Relaxed structures: P63/mmc Zn(0001) on Fm-3m Cu(111)

12 cells of Zn(0001) on 13 of Cu(111), with [1-100] along [3-41]; the film is strained by +0.0% and +0.0% in the plane and +0.4% along its normal. The learned potential PET-MAD placed the film on the substrate, for up to three pairs of terminations. DFT then relaxed up to 6 Å on each side of the interface, with the rest of the substrate held and the rest of the film rigid, and the same atoms of each slab alone.

The interface (Cu78Zn60), relaxed in r2SCAN+rVV10:
138
Lattice="-2.5239 8.7432 0 -6.3098 -6.5574 0 0 0 34.56" pbc="T T F"
Cu -6.309 -3.648 6.526
Cu -3.785 -3.648 6.526
Cu -7.571 -1.462 6.526
Cu -5.047 -1.462 6.526
Cu -2.523 -1.462 6.526
Cu -6.309 0.724 6.526
Cu -3.785 0.724 6.526
Cu -1.261 0.724 6.526
Cu -7.571 2.909 6.526
Cu -5.047 2.909 6.526
Cu -2.523 2.909 6.526
Cu -3.785 5.095 6.526
Cu -2.523 7.281 6.526
Cu -6.31 -5.106 8.554
Cu -5.048 -2.92 8.554
Cu -6.31 -0.734 8.554
Cu -3.786 -0.734 8.554
Cu -1.262 -0.734 8.554
Cu -7.572 1.452 8.554
Cu -5.048 1.452 8.554
Cu -2.524 1.452 8.554
Cu -6.31 3.638 8.554
Cu -3.786 3.638 8.554
Cu -1.262 3.638 8.554
Cu -5.048 5.823 8.554
Cu -2.524 5.823 8.554
Cu -5.043 -4.369 10.586
Cu -6.305 -2.184 10.586
Cu -3.781 -2.184 10.586
Cu -7.567 0.002 10.586
Cu -5.043 0.002 10.586
Cu -2.519 0.002 10.586
Cu -8.829 2.188 10.586
Cu -6.305 2.188 10.586
Cu -3.781 2.188 10.586
Cu -1.257 2.188 10.586
Cu -5.043 4.374 10.586
Cu -2.519 4.374 10.586
Cu -3.781 6.559 10.586
Cu -6.329 -3.637 12.631
Cu -3.793 -3.626 12.636
Cu -7.578 -1.451 12.635
Cu -2.518 -1.455 12.631
Cu -5.056 -1.448 12.623
Cu -3.793 0.734 12.632
Cu -1.27 0.73 12.639
Cu -6.314 0.751 12.626
Cu -7.58 2.937 12.637
Cu -5.055 2.937 12.644
Cu -2.538 2.914 12.646
Cu -3.782 5.106 12.648
Cu -2.518 7.295 12.639
Cu -6.332 -5.079 14.686
Cu -5.086 -2.896 14.657
Cu -6.309 -0.677 14.65
Cu -3.77 -0.731 14.653
Cu -1.243 -0.725 14.687
Cu -7.562 1.514 14.68
Cu -5.033 1.501 14.675
Cu -2.525 1.454 14.696
Cu -6.323 3.689 14.701
Cu -3.787 3.667 14.723
Cu -1.292 3.664 14.684
Cu -5.044 5.836 14.691
Cu -2.511 5.859 14.704
Cu -5.155 -4.344 16.741
Cu -3.872 -2.255 16.676
Cu -6.395 -2.067 16.671
Cu -2.495 -0.088 16.725
Cu -4.967 0.022 16.657
Cu -7.532 0.134 16.717
Cu -6.244 2.235 16.73
Cu -1.298 2.23 16.743
Cu -3.814 6.535 16.746
Cu -6.315 -6.528 16.756
Cu -3.712 2.187 16.76
Cu -5.08 4.358 16.773
Cu -2.55 4.459 16.773
Zn -6.574 -5.076 18.884
Zn -7.897 -0.827 18.906
Zn -2.914 0.848 18.918
Zn -7.33 1.793 18.884
Zn -4.824 2.594 18.907
Zn -2.202 3.252 18.902
Zn -6.54 4.432 18.906
Zn -4.059 5.149 18.9
Zn -3.488 7.733 18.886
Zn -5.888 -2.587 18.957
Zn -3.411 -1.679 18.956
Zn -5.459 0.014 19.003
Zn -7.026 -3.631 21.187
Zn -4.479 -2.89 21.207
Zn -6.412 -1.09 21.213
Zn -3.882 -0.325 21.21
Zn -1.357 0.4 21.175
Zn -8.307 0.741 21.169
Zn -5.793 1.488 21.202
Zn -3.261 2.219 21.193
Zn -7.655 3.302 21.171
Zn -5.127 4.036 21.185
Zn -2.616 4.743 21.185
Zn -4.492 6.586 21.183
Zn -6.623 -5.075 23.464
Zn -5.993 -2.525 23.464
Zn -3.469 -1.796 23.464
Zn -7.885 -0.703 23.464
Zn -5.362 0.025 23.464
Zn -2.838 0.754 23.464
Zn -7.255 1.847 23.464
Zn -4.731 2.575 23.464
Zn -2.207 3.304 23.464
Zn -6.623 4.397 23.464
Zn -4.1 5.125 23.464
Zn -3.469 7.676 23.464
Zn -7.043 -3.615 25.76
Zn -4.519 -2.887 25.76
Zn -6.412 -1.065 25.76
Zn -3.888 -0.337 25.76
Zn -1.364 0.392 25.76
Zn -8.305 0.756 25.76
Zn -5.781 1.485 25.76
Zn -3.257 2.213 25.76
Zn -7.674 3.306 25.76
Zn -5.15 4.035 25.76
Zn -2.626 4.764 25.76
Zn -4.519 6.585 25.76
Zn -6.623 -5.071 28.14
Zn -5.992 -2.52 28.14
Zn -3.468 -1.792 28.14
Zn -7.885 -0.699 28.14
Zn -5.361 0.03 28.14
Zn -2.837 0.758 28.14
Zn -7.254 1.851 28.14
Zn -4.73 2.58 28.14
Zn -2.206 3.308 28.14
Zn -6.623 4.401 28.14
Zn -4.099 5.13 28.14
Zn -3.468 7.68 28.14

The strained slab of P63/mmc Zn(0001) alone (Zn60), relaxed in r2SCAN+rVV10:
60
Lattice="-2.5239 8.7432 0 -6.3098 -6.5574 0 0 0 22.4" pbc="T T F"
Zn -6.623 -5.077 6.54
Zn -5.992 -2.527 6.541
Zn -3.466 -1.799 6.536
Zn -7.884 -0.706 6.537
Zn -5.36 0.024 6.54
Zn -2.837 0.75 6.539
Zn -7.253 1.846 6.539
Zn -4.73 2.573 6.542
Zn -2.207 3.302 6.535
Zn -6.625 4.396 6.527
Zn -4.098 5.123 6.537
Zn -3.467 7.672 6.542
Zn -7.04 -3.619 8.909
Zn -4.516 -2.892 8.915
Zn -6.409 -1.07 8.912
Zn -3.884 -0.341 8.913
Zn -1.36 0.388 8.91
Zn -8.301 0.751 8.913
Zn -5.778 1.481 8.912
Zn -3.253 2.211 8.915
Zn -7.67 3.303 8.915
Zn -5.148 4.031 8.907
Zn -2.623 4.759 8.915
Zn -4.516 6.581 8.913
Zn -6.617 -5.078 11.197
Zn -5.986 -2.528 11.197
Zn -3.462 -1.799 11.197
Zn -7.879 -0.706 11.197
Zn -5.355 0.022 11.197
Zn -2.831 0.751 11.197
Zn -7.248 1.844 11.197
Zn -4.724 2.573 11.197
Zn -2.2 3.301 11.197
Zn -6.617 4.394 11.197
Zn -4.093 5.123 11.197
Zn -3.462 7.673 11.197
Zn -7.037 -3.618 13.493
Zn -4.513 -2.889 13.493
Zn -6.405 -1.068 13.493
Zn -3.882 -0.339 13.493
Zn -1.358 0.389 13.493
Zn -8.299 0.753 13.493
Zn -5.774 1.482 13.493
Zn -3.251 2.211 13.493
Zn -7.668 3.304 13.493
Zn -5.144 4.032 13.493
Zn -2.62 4.761 13.493
Zn -4.513 6.582 13.493
Zn -6.616 -5.073 15.872
Zn -5.985 -2.523 15.872
Zn -3.461 -1.795 15.872
Zn -7.878 -0.702 15.872
Zn -5.354 0.027 15.872
Zn -2.83 0.755 15.872
Zn -7.247 1.848 15.872
Zn -4.723 2.577 15.872
Zn -2.199 3.306 15.872
Zn -6.616 4.398 15.872
Zn -4.092 5.127 15.872
Zn -3.461 7.677 15.872
